Relaxed surfaces of MgBe2Te3 (Cmc21)

Miller indices refer to the conventional cell with roughly a = 12.6 Å, b = 7.3 Å, c = 6.8 Å. A slab's termination, or an adsorbate's site, needn't be the most stable one. Unless it was free, the lattice is the bulk crystal's, which may come from another functional.

A (001) slab (8 Be, 4 Mg and 12 Te atoms), relaxed in r2SCAN+rVV10 with the first 9 atoms held:
24
Lattice="7.2287 0 0 3.6004 6.2682 0 0 0 27.9181" pbc="T T F"
Be 1.28 2.073 13.018
Be 8.394 6.191 13.018
Mg 4.791 4.211 13.052
Te 6.155 1.855 13.674
Te 2.551 0.205 13.959
Te 9.381 4.159 13.959
Be 2.435 0.078 16.418
Be 9.549 4.195 16.418
Mg 6.038 2.057 16.451
Te 3.129 0.758 7.306
Mg 4.924 1.926 8.884
Be 2.506 0.189 9.501
Be 2.398 4.117 10.247
Te 4.756 4.38 10.192
Te 1.303 2.056 10.589
Te 8.309 6.045 10.666
Te 4.68 4.408 17.177
Te 1.428 2.126 17.418
Te 8.306 6.074 17.388
Be 8.018 2.581 19.676
Mg 4.29 3.495 19.72
Be 8.987 6.068 19.668
Te 6.105 1.75 20.817
Te 9.198 4.135 21.022

A (100) slab (12 Be, 6 Mg and 18 Te atoms), relaxed in r2SCAN+rVV10 with the first 20 atoms held:
36
Lattice="6.7991 0 0 0 7.2425 0 0 0 31.4529" pbc="T T F"
Be 6.78 1.153 11.617
Be 3.38 6.09 11.617
Te 4.321 1.1 11.78
Te 0.921 6.142 11.78
Te 0.921 2.521 13.416
Te 4.321 4.722 13.416
Be 3.38 2.469 13.58
Be 6.78 4.774 13.58
Mg 0.014 1.245 15.726
Te 4.036 1.477 15.726
Te 0.637 5.765 15.726
Mg 3.414 5.998 15.726
Be 3.38 2.469 17.873
Be 6.78 4.774 17.873
Te 0.921 2.521 18.037
Te 4.321 4.722 18.037
Te 4.321 1.1 19.672
Te 0.921 6.142 19.672
Be 6.78 1.153 19.836
Be 3.38 6.09 19.836
Te 4.301 1.14 7.051
Te 0.901 6.102 7.051
Be 6.502 0.738 7.806
Be 3.102 6.504 7.806
Mg 3.447 2.32 9.399
Mg 0.047 4.922 9.399
Te 0.647 2.178 9.476
Te 4.046 5.064 9.476
Te 0.647 2.178 21.977
Te 4.046 5.064 21.977
Mg 3.447 2.32 22.054
Mg 0.047 4.922 22.054
Be 6.502 0.738 23.647
Be 3.102 6.504 23.647
Te 4.301 1.14 24.402
Te 0.901 6.102 24.402
